Relaxed structures from a DFT study of the bcc W(110) / 6 atomic planes of rock-salt TiN(001) / bcc W(110) junction

They can include metastable forms and reference structures, such as a clean host or a free molecule. Learned potentials proposed many of the starting structures, and made any amorphous part.

The stack (N72Ti72W146), relaxed in r2SCAN under constraints:
290
Lattice="8.3103 0 0 3.8502 12.8571 0 0 0 47" pbc="T T F"
W 6.777 0.429 6.5
W 3.709 1.286 6.5
W 0.642 2.143 6.5
W 5.885 3 6.5
W 2.817 3.857 6.5
W 8.06 4.714 6.5
W 4.993 5.571 6.5
W 1.925 6.429 6.5
W 7.168 7.286 6.5
W 4.101 8.143 6.5
W 9.343 9 6.5
W 6.276 9.857 6.5
W 3.209 10.714 6.5
W 8.451 11.571 6.5
W 5.384 12.428 6.5
W 0 0 8.738
W 5.243 0.857 8.738
W 2.175 1.714 8.738
W 7.418 2.571 8.738
W 4.351 3.429 8.738
W 1.283 4.286 8.738
W 6.526 5.143 8.738
W 3.459 6 8.738
W 8.702 6.857 8.738
W 5.634 7.714 8.738
W 2.567 8.571 8.738
W 7.81 9.429 8.738
W 4.742 10.286 8.738
W 9.985 11.143 8.738
W 6.918 12 8.738
W 4.974 5.562 10.923
W 1.935 6.412 10.911
W 7.16 7.304 10.911
W 4.121 8.154 10.923
W 6.777 0.43 11.031
W 3.702 1.279 11.026
W 8.938 2.149 11.032
W 5.87 2.978 10.993
W 2.79 3.84 10.986
W 8.05 4.687 10.958
W 9.355 9.03 10.958
W 6.304 9.876 10.986
W 3.224 10.738 10.994
W 8.467 11.568 11.032
W 5.392 12.437 11.026
W 8.703 6.859 12.987
W 6.448 5.191 13.115
W 3.445 6.01 13.11
W 5.651 7.709 13.11
W 2.649 8.528 13.116
W 4.33 3.484 13.221
W 4.766 10.235 13.222
W 0.043 0.051 13.303
W 5.203 0.811 13.303
W 2.185 1.788 13.303
W 7.345 2.613 13.308
W 9.52 4.335 13.31
W 7.886 9.384 13.309
W 10.062 11.106 13.308
W 6.911 11.931 13.304
W 7.39 6.86 15.202
W 10.017 6.863 15.202
W 6.495 4.18 15.509
W 2.822 4.371 15.477
W 4.548 6.862 15.494
W 6.276 9.354 15.477
W 10.916 9.543 15.509
W 2.624 0.432 15.622
W 6.78 0.435 15.579
W 4.667 2.284 15.614
W 8.857 2.356 15.552
W 4.434 11.441 15.614
W 8.554 11.369 15.552
N 8.705 6.863 17.12
Ti 8.756 4.744 17.33
Ti 8.654 8.982 17.333
N 2.541 4.659 17.617
Ti 4.613 4.659 17.599
N 6.685 4.668 17.643
Ti 2.536 6.855 17.595
N 4.55 6.864 17.612
Ti 6.565 6.875 17.595
Ti 4.49 9.069 17.598
N 6.56 9.067 17.617
N 10.727 9.058 17.643
Ti 0.544 0.449 17.734
N 2.625 0.434 17.746
Ti 4.707 0.42 17.734
N 6.781 0.435 17.712
Ti 2.578 2.535 17.681
N 4.657 2.519 17.736
Ti 6.754 2.527 17.683
N 8.821 2.567 17.671
N 4.444 11.208 17.738
Ti 6.522 11.191 17.681
N 8.592 11.159 17.67
Ti 10.66 11.2 17.682
Ti 2.512 4.713 19.701
N 4.607 4.721 19.725
Ti 6.707 4.712 19.717
N 8.762 4.741 19.671
N 2.461 6.864 19.699
Ti 4.551 6.864 19.713
N 6.642 6.863 19.698
Ti 8.707 6.863 19.744
N 4.495 9.007 19.726
Ti 6.59 9.015 19.706
N 8.651 8.986 19.669
Ti 10.706 9.013 19.713
N 0.548 0.444 19.812
Ti 2.629 0.434 19.8
N 4.705 0.426 19.806
Ti 6.779 0.436 19.802
N 2.578 2.58 19.776
Ti 4.657 2.593 19.788
N 6.738 2.579 19.774
Ti 8.813 2.622 19.761
Ti 4.443 11.135 19.791
N 6.526 11.147 19.776
Ti 8.602 11.105 19.759
N 10.674 11.148 19.774
N 2.524 4.726 21.829
N 6.684 4.724 21.833
N 4.552 6.864 21.825
N 8.707 6.864 21.811
N 6.58 9.002 21.829
N 10.729 9.003 21.831
Ti 0.55 0.442 21.932
N 2.626 0.436 21.902
Ti 4.703 0.429 21.921
N 6.782 0.435 21.901
Ti 2.571 2.587 21.915
N 4.654 2.581 21.88
Ti 6.739 2.585 21.911
N 8.809 2.586 21.867
Ti 4.602 4.732 21.881
Ti 8.76 4.728 21.895
Ti 2.478 6.862 21.854
Ti 6.626 6.865 21.85
Ti 4.5 8.996 21.884
Ti 8.655 9.001 21.892
N 4.45 11.147 21.879
Ti 6.527 11.14 21.913
N 8.603 11.143 21.868
Ti 10.68 11.144 21.913
Ti 2.517 4.715 23.948
Ti 6.685 4.713 23.944
Ti 4.553 6.87 23.938
Ti 8.706 6.858 23.927
Ti 6.579 9.017 23.945
Ti 10.737 9.013 23.946
N 0.549 0.436 24.048
Ti 2.63 0.435 24.009
N 4.704 0.436 24.034
Ti 6.778 0.438 24.005
N 2.572 2.575 24.026
Ti 4.654 2.567 23.978
N 6.732 2.574 24.03
Ti 8.806 2.572 23.964
N 4.602 4.719 23.979
N 8.757 4.714 23.992
N 2.474 6.864 23.958
N 6.63 6.864 23.957
N 4.503 9.014 23.991
N 8.656 9.01 23.98
Ti 4.451 11.156 23.967
N 6.526 11.155 24.029
Ti 8.607 11.161 23.975
N 10.688 11.154 24.027
N 8.708 6.856 26.047
Ti 0.549 0.436 26.115
Ti 4.705 0.436 26.146
Ti 2.549 2.588 26.142
N 4.649 2.579 26.134
N 2.518 4.721 26.085
Ti 4.599 4.707 26.071
N 6.678 4.719 26.083
Ti 8.753 4.678 26.097
Ti 2.477 6.864 26.056
N 4.551 6.874 26.053
Ti 6.627 6.866 26.059
N 6.58 9.01 26.083
Ti 8.663 9.022 26.068
N 10.742 9.009 26.085
Ti 4.504 9.052 26.1
Ti 10.711 11.144 26.146
N 8.611 11.15 26.133
N 2.614 0.437 26.161
N 6.795 0.436 26.16
Ti 6.743 2.587 26.157
N 8.804 2.559 26.188
Ti 6.516 11.141 26.154
N 4.455 11.171 26.19
N 4.598 4.781 28.123
N 2.474 6.865 28.147
Ti 4.548 6.879 28.125
N 6.63 6.865 28.112
Ti 8.711 6.851 28.125
N 8.662 8.949 28.121
N 4.704 0.436 28.247
N 2.57 2.631 28.215
N 6.715 2.641 28.242
N 8.745 4.733 28.188
Ti 2.502 4.773 28.176
Ti 6.677 4.765 28.178
N 4.514 8.998 28.189
Ti 6.583 8.966 28.178
Ti 10.756 8.956 28.177
N 6.545 11.089 28.242
N 10.689 11.099 28.216
Ti 2.69 0.426 28.263
Ti 6.719 0.446 28.264
Ti 4.643 2.641 28.26
Ti 8.616 11.088 28.261
Ti 8.809 2.556 28.528
Ti 4.452 11.175 28.527
N 0.55 0.437 28.738
W 4.588 5.016 30.245
W 6.63 6.866 30.237
W 8.672 8.717 30.245
W 2.761 3.119 30.35
W 8.708 4.943 30.307
W 2.474 6.865 30.279
W 4.551 8.787 30.307
W 10.501 10.613 30.35
W 4.704 0.438 30.364
W 6.432 2.928 30.382
W 6.828 10.803 30.382
W 1.863 0.439 30.657
W 7.546 0.435 30.657
W 8.042 2.961 32.55
W 5.216 10.77 32.549
W 4.922 3.812 32.637
W 1.907 4.683 32.551
W 7.066 5.508 32.555
W 4.049 6.485 32.556
W 9.209 7.245 32.555
W 6.191 8.222 32.556
W 3.041 9.047 32.551
W 8.337 9.918 32.638
W 5.807 1.286 32.749
W 2.804 2.105 32.743
W 10.454 11.625 32.743
W 7.451 12.444 32.748
W 0.549 0.437 32.872
W 8.623 5.146 34.827
W 5.549 6.015 34.833
W 2.474 6.865 34.828
W 7.709 7.714 34.833
W 4.634 8.584 34.827
W 7.316 0.882 34.948
W 4.277 1.732 34.935
W 1.201 2.608 34.901
W 6.461 3.454 34.873
W 3.381 4.316 34.865
W 9.877 9.413 34.865
W 6.797 10.275 34.873
W 3.746 11.122 34.901
W 8.981 11.997 34.936
W 5.941 12.847 34.947
W 0.549 0.436 37.12
W 5.792 1.293 37.12
W 2.724 2.15 37.12
W 7.967 3.007 37.12
W 4.899 3.864 37.12
W 1.832 4.722 37.12
W 7.075 5.579 37.12
W 4.007 6.436 37.12
W 9.25 7.293 37.12
W 6.183 8.15 37.12
W 3.115 9.007 37.12
W 8.358 9.864 37.12
W 5.291 10.722 37.12
W 10.534 11.579 37.12
W 7.466 12.436 37.12
W 2.082 0.007 39.359
W 7.325 0.864 39.359
W 4.258 1.722 39.359
W 1.19 2.579 39.359
W 6.433 3.436 39.359
W 3.366 4.293 39.359
W 8.609 5.15 39.359
W 5.541 6.007 39.359
W 2.474 6.864 39.359
W 7.717 7.722 39.359
W 4.649 8.579 39.359
W 9.892 9.436 39.359
W 6.825 10.293 39.359
W 3.757 11.15 39.359
W 9 12.007 39.359

The stack (N72Ti72W146), relaxed in r2SCAN under constraints:
290
Lattice="8.3103 0 0 3.8502 12.8571 0 0 0 47" pbc="T T F"
W 4.008 0.423 6.5
W 0.94 1.28 6.5
W 6.183 2.137 6.5
W 3.116 2.994 6.5
W 8.358 3.851 6.5
W 5.291 4.708 6.5
W 2.224 5.565 6.5
W 7.466 6.423 6.5
W 4.399 7.28 6.5
W 9.642 8.137 6.5
W 6.574 8.994 6.5
W 3.507 9.851 6.5
W 8.75 10.708 6.5
W 5.682 11.565 6.5
W 10.925 12.422 6.5
W 2.474 0.851 8.738
W 7.717 1.708 8.738
W 4.649 2.565 8.738
W 1.582 3.423 8.738
W 6.825 4.28 8.738
W 3.757 5.137 8.738
W 9 5.994 8.738
W 5.933 6.851 8.738
W 2.865 7.708 8.738
W 8.108 8.565 8.738
W 5.041 9.423 8.738
W 10.284 10.28 8.738
W 7.216 11.137 8.738
W 4.149 11.994 8.738
W 9.392 12.851 8.738
W 4.398 7.274 10.94
W 9.643 8.137 10.92
W 6.574 9.002 10.939
W 4.03 0.421 11.006
W 0.943 1.291 11.004
W 6.181 2.127 11.004
W 3.094 2.997 11.007
W 8.334 3.835 11.002
W 5.259 4.696 10.986
W 2.193 5.545 10.983
W 7.44 6.403 10.961
W 3.534 9.872 10.96
W 8.782 10.731 10.982
W 5.716 11.58 10.986
W 10.951 12.441 11.001
W 2.866 7.702 13.056
W 8.107 8.577 13.05
W 6.726 4.269 13.241
W 8.866 5.954 13.21
W 5.866 6.871 13.184
W 5.105 9.41 13.184
W 10.42 10.323 13.21
W 4.248 12.011 13.24
W 2.506 0.868 13.258
W 7.718 1.712 13.291
W 4.622 2.549 13.255
W 1.539 3.453 13.275
W 3.702 5.165 13.258
W 7.273 11.111 13.257
W 9.438 12.824 13.274
W 9.632 8.141 15.012
W 4.05 7.984 15.412
W 6.92 8.318 15.403
W 1.241 1.505 15.546
W 5.899 1.935 15.546
W 3.409 3.45 15.536
W 7.983 3.861 15.541
W 5.577 5.558 15.492
W 1.892 5.7 15.484
W 9.095 10.59 15.487
W 5.415 10.744 15.489
W 11.31 12.435 15.54
W 7.595 12.847 15.536
Ti 7.672 6.04 17.441
Ti 3.329 10.269 17.447
Ti 9.666 8.149 17.548
Ti 5.629 3.844 17.612
Ti 3.549 5.952 17.613
N 9.784 5.966 17.59
N 3.459 8.133 17.568
Ti 5.498 8.148 17.648
N 7.54 8.169 17.565
Ti 7.448 10.346 17.613
N 9.526 10.333 17.59
Ti 5.369 12.461 17.611
N 1.474 1.684 17.687
Ti 3.573 1.724 17.675
Ti 7.729 1.722 17.669
N 5.673 1.762 17.687
Ti 1.488 3.798 17.667
N 3.561 3.799 17.688
N 7.74 3.881 17.66
N 5.613 5.948 17.658
N 5.386 10.355 17.655
N 11.568 12.421 17.661
N 7.439 12.504 17.686
Ti 9.51 12.503 17.667
N 5.623 3.863 19.749
Ti 7.699 3.9 19.729
N 3.491 6.008 19.716
Ti 5.589 5.98 19.718
N 7.655 6.016 19.677
Ti 9.721 6.006 19.682
Ti 7.573 8.145 19.689
Ti 3.429 8.159 19.692
N 5.501 8.152 19.727
N 9.655 8.152 19.672
N 3.346 10.288 19.678
Ti 5.412 10.324 19.716
N 7.51 10.295 19.716
Ti 9.589 10.297 19.681
N 5.377 12.441 19.749
Ti 11.612 12.405 19.73
Ti 1.478 1.707 19.764
N 3.575 1.724 19.783
Ti 5.672 1.74 19.764
N 7.73 1.724 19.766
N 1.462 3.861 19.753
Ti 3.543 3.864 19.757
Ti 7.458 12.44 19.756
N 9.538 12.443 19.753
N 7.687 3.871 21.846
N 5.561 6.009 21.826
N 9.712 6.012 21.815
N 3.423 8.155 21.808
N 7.579 8.151 21.808
N 5.44 10.297 21.825
N 9.6 10.294 21.815
N 11.625 12.435 21.846
N 1.499 1.724 21.874
Ti 3.576 1.724 21.915
N 5.653 1.725 21.874
Ti 7.731 1.725 21.897
Ti 1.456 3.871 21.89
N 3.531 3.869 21.855
Ti 5.608 3.867 21.907
Ti 3.478 6.018 21.867
Ti 7.641 6.016 21.88
Ti 5.501 8.153 21.852
Ti 9.656 8.153 21.853
Ti 3.361 10.29 21.879
Ti 7.524 10.288 21.867
Ti 5.394 12.439 21.907
N 7.471 12.437 21.854
Ti 9.545 12.435 21.89
Ti 3.526 3.862 23.949
Ti 5.551 6.003 23.934
Ti 9.711 5.998 23.933
Ti 3.419 8.146 23.92
Ti 7.583 8.161 23.92
N 9.656 8.154 23.947
Ti 5.451 10.305 23.934
Ti 9.602 10.31 23.933
Ti 7.476 12.446 23.948
Ti 1.495 1.726 23.987
N 3.576 1.725 24.028
Ti 5.657 1.725 23.987
N 7.731 1.726 24.012
N 1.451 3.863 24.01
N 5.601 3.864 24.012
Ti 7.682 3.856 23.956
N 3.475 6.002 23.976
N 7.632 6.009 23.966
N 5.501 8.154 23.951
N 3.37 10.299 23.966
N 7.528 10.306 23.976
N 5.401 12.444 24.011
N 9.552 12.445 24.01
Ti 11.631 12.452 23.956
N 3.425 8.145 26.039
Ti 5.501 8.155 26.045
N 7.578 8.164 26.039
Ti 9.657 8.155 26.041
N 1.512 1.726 26.142
Ti 3.576 1.726 26.092
N 5.641 1.726 26.142
Ti 7.732 1.726 26.127
Ti 1.461 3.877 26.139
Ti 5.576 3.876 26.125
N 7.677 3.869 26.117
Ti 3.471 5.967 26.087
N 5.545 6.01 26.071
Ti 7.626 5.997 26.054
N 9.707 6.008 26.069
Ti 3.377 10.313 26.054
N 5.458 10.299 26.071
Ti 7.532 10.342 26.087
N 9.606 10.301 26.069
Ti 5.427 12.433 26.124
Ti 9.542 12.433 26.138
N 11.636 12.441 26.116
N 3.522 3.848 26.172
N 7.481 12.461 26.172
N 7.625 6.071 28.106
Ti 3.427 8.141 28.113
N 5.501 8.156 28.133
Ti 7.576 8.17 28.113
N 9.656 8.156 28.095
N 3.378 10.24 28.106
Ti 1.437 1.736 28.245
Ti 5.717 1.716 28.245
N 7.732 1.727 28.229
N 1.432 3.931 28.224
N 5.597 3.922 28.198
Ti 7.67 3.931 28.246
N 3.462 6.022 28.175
Ti 5.531 6.062 28.163
Ti 9.703 6.054 28.165
Ti 5.472 10.249 28.163
N 7.54 10.289 28.175
Ti 9.61 10.257 28.165
N 5.406 12.389 28.198
N 9.571 12.38 28.224
Ti 11.644 12.38 28.246
Ti 3.526 3.845 28.518
Ti 7.477 12.466 28.518
N 3.577 1.727 28.725
W 7.616 6.309 30.23
W 9.656 8.156 30.222
W 3.387 10.004 30.23
W 7.733 1.727 30.346
W 5.786 4.413 30.336
W 3.425 6.236 30.293
W 5.502 8.157 30.265
W 7.578 10.079 30.292
W 5.217 11.902 30.335
W 9.456 4.218 30.366
W 9.856 12.095 30.366
W 2.264 1.727 30.64
W 4.891 1.731 30.64
W 2.759 4.255 32.533
W 4.935 5.977 32.536
W 10.095 6.803 32.541
W 7.077 7.778 32.542
W 3.927 8.54 32.542
W 9.22 9.515 32.541
W 6.069 10.341 32.536
W 8.245 12.063 32.534
W 7.95 5.107 32.622
W 11.365 11.212 32.621
W 1.322 0.062 32.727
W 6.629 0.881 32.732
W 8.835 2.58 32.732
W 5.832 3.399 32.727
W 3.577 1.731 32.855
W 6.409 5.611 34.85
W 3.341 6.441 34.811
W 8.577 7.31 34.819
W 5.502 8.16 34.813
W 10.737 9.01 34.818
W 7.663 9.879 34.811
W 4.596 10.709 34.85
W 8.159 0.436 34.92
W 5.12 1.286 34.932
W 2.035 2.177 34.931
W 7.306 3.027 34.92
W 4.23 3.903 34.885
W 9.489 4.749 34.858
W 9.826 11.571 34.858
W 6.774 12.417 34.885
W 1.402 0.018 37.105
W 6.645 0.875 37.105
W 3.577 1.732 37.105
W 8.82 2.589 37.105
W 5.753 3.446 37.105
W 2.685 4.304 37.105
W 7.928 5.161 37.105
W 4.861 6.018 37.105
W 10.103 6.875 37.105
W 7.036 7.732 37.105
W 3.969 8.589 37.105
W 9.211 9.446 37.105
W 6.144 10.304 37.105
W 11.387 11.161 37.105
W 8.319 12.018 37.105
W 8.178 0.446 39.343
W 5.111 1.304 39.343
W 2.043 2.161 39.343
W 7.286 3.018 39.343
W 4.219 3.875 39.343
W 9.462 4.732 39.343
W 6.394 5.589 39.343
W 3.327 6.446 39.343
W 8.57 7.304 39.343
W 5.502 8.161 39.343
W 10.745 9.018 39.343
W 7.678 9.875 39.343
W 4.61 10.732 39.343
W 9.853 11.589 39.343
W 6.786 12.446 39.343

One of the parted halves (N72Ti72W72), relaxed in r2SCAN with the first 30 atoms held:
216
Lattice="8.3103 0 0 3.8502 12.8571 0 0 0 47" pbc="T T F"
W 6.777 0.429 6.5
W 3.709 1.286 6.5
W 0.642 2.143 6.5
W 5.885 3 6.5
W 2.817 3.857 6.5
W 8.06 4.714 6.5
W 4.993 5.571 6.5
W 1.925 6.429 6.5
W 7.168 7.286 6.5
W 4.101 8.143 6.5
W 9.343 9 6.5
W 6.276 9.857 6.5
W 3.209 10.714 6.5
W 8.451 11.571 6.5
W 5.384 12.428 6.5
W 0 0 8.738
W 5.243 0.857 8.738
W 2.175 1.714 8.738
W 7.418 2.571 8.738
W 4.351 3.429 8.738
W 1.283 4.286 8.738
W 6.526 5.143 8.738
W 3.459 6 8.738
W 8.702 6.857 8.738
W 5.634 7.714 8.738
W 2.567 8.571 8.738
W 7.81 9.429 8.738
W 4.742 10.286 8.738
W 9.985 11.143 8.738
W 6.918 12 8.738
W 1.926 6.429 10.945
W 6.771 0.421 10.993
W 3.684 1.289 10.995
W 8.927 2.138 10.996
W 5.845 2.999 10.981
W 2.783 3.848 10.975
W 8.032 4.704 10.957
W 4.977 5.579 10.958
W 7.185 7.278 10.958
W 4.129 8.153 10.957
W 9.378 9.009 10.975
W 6.316 9.858 10.982
W 3.234 10.72 10.996
W 8.476 11.568 10.995
W 5.389 12.437 10.993
W 3.379 5.988 13.132
W 8.784 6.869 13.131
W 5.205 0.857 13.241
W 2.127 1.757 13.244
W 7.314 2.556 13.213
W 4.278 3.485 13.217
W 9.451 4.278 13.215
W 6.468 5.167 13.202
W 5.692 7.692 13.2
W 2.711 8.579 13.216
W 7.884 9.371 13.218
W 4.846 10.303 13.214
W 10.035 11.101 13.244
W 6.956 12 13.243
W 0 0.001 13.253
W 6.126 3.814 15.416
W 2.487 4.097 15.406
W 4.562 6.269 15.383
W 7.601 6.603 15.383
W 9.675 8.768 15.407
W 6.039 9.051 15.414
W 6.521 0.243 15.478
W 3.908 1.761 15.472
W 8.607 2.167 15.476
W 3.554 10.699 15.476
W 8.261 11.109 15.471
W 5.641 12.624 15.478
Ti 8.225 4.303 17.375
Ti 10.237 6.436 17.395
Ti 3.938 8.569 17.372
Ti 6.206 2.138 17.535
Ti 4.117 4.233 17.535
N 2.033 4.299 17.468
N 4.023 6.437 17.461
N 8.139 6.436 17.459
Ti 8.046 8.64 17.536
N 10.13 8.572 17.47
Ti 5.957 10.734 17.535
Ti 0.002 0.007 17.589
Ti 4.157 0.008 17.595
N 6.259 0.049 17.616
Ti 2.064 2.096 17.593
N 4.127 2.091 17.606
N 8.32 2.168 17.589
N 6.175 4.24 17.582
Ti 6.081 6.439 17.561
N 5.988 8.633 17.582
N 3.844 10.703 17.589
N 8.037 10.781 17.605
Ti 10.1 10.775 17.593
N 5.905 12.823 17.616
N 10.237 6.437 19.546
Ti 1.984 4.318 19.581
N 4.064 4.298 19.626
Ti 6.159 4.276 19.648
N 8.228 4.302 19.596
N 6.082 6.437 19.635
Ti 8.164 6.424 19.586
Ti 3.999 6.451 19.587
N 3.935 8.572 19.596
N 8.099 8.577 19.626
Ti 10.179 8.556 19.582
N 4.157 0.008 19.691
Ti 6.249 0.029 19.695
N 8.312 0.008 19.68
Ti 4.115 2.145 19.671
N 2.04 2.156 19.665
N 6.2 2.152 19.663
Ti 8.282 2.185 19.653
Ti 6.004 8.599 19.651
Ti 3.882 10.69 19.654
N 5.963 10.723 19.663
Ti 8.049 10.729 19.671
N 10.123 10.718 19.665
Ti 5.915 12.844 19.695
N 1.979 4.303 21.744
N 4.002 6.441 21.738
N 8.161 6.435 21.738
N 10.184 8.573 21.745
N 2.078 0.01 21.794
Ti 4.156 0.01 21.8
N 6.235 0.009 21.794
Ti 8.312 0.009 21.797
Ti 2.034 2.168 21.776
N 4.111 2.156 21.784
Ti 6.188 2.163 21.797
N 8.265 2.159 21.775
Ti 4.055 4.313 21.759
N 6.138 4.297 21.761
Ti 8.218 4.307 21.782
Ti 6.082 6.439 21.754
Ti 10.237 6.438 21.75
Ti 3.945 8.569 21.782
N 6.025 8.579 21.762
Ti 8.109 8.563 21.759
N 3.898 10.716 21.775
Ti 5.976 10.713 21.796
N 8.053 10.72 21.784
Ti 10.129 10.708 21.777
Ti 2.079 0.011 23.903
N 4.156 0.01 23.892
Ti 6.234 0.009 23.902
N 8.312 0.01 23.892
N 2.03 2.157 23.882
Ti 4.107 2.16 23.904
N 6.186 2.155 23.888
Ti 8.264 2.157 23.896
Ti 1.981 4.3 23.891
N 4.056 4.298 23.87
Ti 6.133 4.302 23.882
N 8.213 4.299 23.871
Ti 4.004 6.438 23.885
N 6.081 6.439 23.868
Ti 8.159 6.44 23.885
N 10.237 6.439 23.853
N 3.95 8.579 23.872
Ti 6.03 8.576 23.88
N 8.107 8.579 23.87
Ti 10.182 8.577 23.891
Ti 3.9 10.72 23.896
N 5.977 10.722 23.888
Ti 8.056 10.718 23.904
N 10.133 10.72 23.882
N 2.079 0.011 26.023
Ti 4.156 0.01 25.992
N 6.234 0.01 26.023
Ti 8.312 0.011 25.993
Ti 2.028 2.155 25.993
N 4.106 2.155 26.02
Ti 6.184 2.155 25.991
N 8.261 2.155 26.019
N 1.978 4.297 26.008
Ti 4.056 4.299 25.983
N 6.133 4.298 26.01
Ti 8.211 4.299 25.976
N 4.004 6.438 26.004
Ti 6.081 6.439 25.989
N 8.159 6.44 26.004
Ti 10.237 6.439 25.977
Ti 3.952 8.579 25.977
N 6.03 8.581 26.01
Ti 8.107 8.58 25.983
N 10.185 8.581 26.008
N 3.902 10.723 26.019
Ti 5.979 10.723 25.992
N 8.057 10.723 26.02
Ti 10.135 10.723 25.993
Ti 2.079 0.012 28.012
Ti 6.234 0.01 28.012
Ti 4.106 2.157 28.008
Ti 8.261 2.155 28.008
Ti 1.978 4.297 27.999
Ti 6.133 4.301 28.003
Ti 4.005 6.437 27.997
Ti 8.158 6.443 27.997
Ti 6.03 8.578 28.003
Ti 10.185 8.582 27.999
Ti 3.902 10.724 28.008
Ti 8.057 10.722 28.008
N 4.157 0.011 28.178
N 8.312 0.011 28.176
N 2.028 2.157 28.176
N 6.184 2.156 28.174
N 4.056 4.299 28.167
N 8.21 4.299 28.162
N 6.081 6.439 28.169
N 10.237 6.439 28.162
N 3.953 8.58 28.162
N 8.107 8.58 28.168
N 5.979 10.723 28.174
N 10.135 10.722 28.176

One of the parted halves (W75), relaxed in r2SCAN with the first 30 atoms held:
75
Lattice="8.3103 0 0 3.8502 12.8571 0 0 0 47" pbc="T T F"
W 4.701 0.43 36.904
W 1.634 1.287 36.904
W 6.876 2.144 36.904
W 3.809 3.001 36.904
W 9.052 3.858 36.904
W 5.984 4.715 36.904
W 2.917 5.573 36.904
W 8.16 6.43 36.904
W 5.092 7.287 36.904
W 10.335 8.144 36.904
W 7.268 9.001 36.904
W 4.2 9.858 36.904
W 9.443 10.715 36.904
W 6.376 11.573 36.904
W 11.619 12.43 36.904
W 6.235 0.001 39.142
W 3.167 0.858 39.142
W 8.41 1.716 39.142
W 5.343 2.573 39.142
W 2.275 3.43 39.142
W 7.518 4.287 39.142
W 4.451 5.144 39.142
W 9.694 6.001 39.142
W 6.626 6.858 39.142
W 3.559 7.715 39.142
W 8.802 8.573 39.142
W 5.734 9.43 39.142
W 10.977 10.287 39.142
W 7.91 11.144 39.142
W 4.842 12.001 39.142
W 6.234 0.002 30.257
W 3.167 0.859 30.258
W 8.41 1.716 30.257
W 5.342 2.574 30.257
W 2.275 3.43 30.257
W 7.518 4.287 30.257
W 4.449 5.144 30.258
W 9.693 6.002 30.257
W 6.626 6.858 30.258
W 3.559 7.716 30.258
W 8.802 8.573 30.257
W 5.735 9.43 30.258
W 10.977 10.288 30.257
W 7.91 11.145 30.257
W 4.842 12.001 30.257
W 4.701 0.43 32.417
W 1.633 1.287 32.417
W 6.876 2.144 32.417
W 3.809 3.002 32.417
W 9.052 3.859 32.417
W 5.984 4.716 32.418
W 2.917 5.573 32.417
W 8.16 6.43 32.417
W 5.092 7.287 32.418
W 10.335 8.144 32.417
W 7.268 9.002 32.418
W 4.2 9.859 32.417
W 9.443 10.716 32.417
W 6.376 11.573 32.417
W 11.619 12.43 32.417
W 6.235 0.001 34.662
W 3.167 0.859 34.662
W 8.41 1.716 34.662
W 5.343 2.573 34.662
W 2.275 3.43 34.662
W 7.518 4.287 34.662
W 4.45 5.144 34.662
W 9.693 6.001 34.662
W 6.626 6.858 34.662
W 3.559 7.716 34.662
W 8.801 8.573 34.662
W 5.734 9.43 34.662
W 10.977 10.287 34.662
W 7.909 11.144 34.662
W 4.842 12.001 34.662
